Relaxed surfaces of PdZn (P4/mmm)

Miller indices refer to the conventional cell with roughly a = 2.9 Å, c = 3.4 Å. A slab's termination, or an adsorbate's site, needn't be the most stable one. Unless it was free, the lattice is the bulk crystal's, which may come from another functional.

A (101) slab with CO added as an adsorbate (1 C, 1 O, 8 Pd and 8 Zn atoms), relaxed in RPBE with the first 8 atoms held:
18
Lattice="2.9392 4.529 0 -2.9392 4.529 0 0 0 20.9885" pbc="T T F"
Zn -1.47 5.171 5.779
Zn 1.47 5.171 5.779
Pd 0 2.915 6.029
Pd 0 7.444 6.029
Pd 0 0.745 8.078
Pd 0 5.274 8.078
Zn -1.47 3.024 8.198
Zn 1.47 3.024 8.198
Zn -1.47 5.61 10.268
Zn 1.469 5.606 10.328
Pd -0.001 3.356 10.391
Pd 0 7.885 10.391
Pd 0.084 1.203 12.579
Zn -1.47 3.335 12.612
Zn 1.469 3.596 12.606
Pd -0.085 5.732 12.579
C -1.47 5.712 14.155
O -1.47 5.707 15.326

A (101) slab with CO added as an adsorbate (1 C, 1 O, 8 Pd and 8 Zn atoms), relaxed in RPBE with the first 8 atoms held:
18
Lattice="2.9392 4.529 0 -2.9392 4.529 0 0 0 20.9885" pbc="T T F"
Zn -1.47 5.171 5.779
Zn 1.47 5.171 5.779
Pd 0 2.915 6.029
Pd 0 7.444 6.029
Pd 0 0.745 8.078
Pd 0 5.274 8.078
Zn -1.47 3.024 8.198
Zn 1.47 3.024 8.198
Zn -1.439 4.945 10.307
Zn 1.439 4.945 10.307
Pd 0 2.676 10.402
Pd 0 7.189 10.382
Pd 0 0.194 12.429
Zn -1.478 2.431 12.598
Zn 1.478 2.431 12.598
Pd 0 4.669 12.718
C 0 4.742 14.648
O 0 4.782 15.802

A (101) slab (8 Pd and 8 Zn atoms), relaxed in RPBE with the first 8 atoms held:
16
Lattice="2.9392 4.529 0 -2.9392 4.529 0 0 0 20.9885" pbc="T T F"
Zn -1.47 5.171 5.779
Zn 1.47 5.171 5.779
Pd 0 2.915 6.029
Pd 0 7.444 6.029
Pd 0 0.745 8.078
Pd 0 5.274 8.078
Zn -1.47 3.024 8.198
Zn 1.47 3.024 8.198
Zn -1.47 5.55 10.283
Zn 1.47 5.55 10.283
Pd 0 3.3 10.411
Pd 0 7.829 10.411
Pd 0 1.126 12.453
Pd 0 5.655 12.454
Zn -1.47 3.397 12.71
Zn 1.47 3.397 12.71
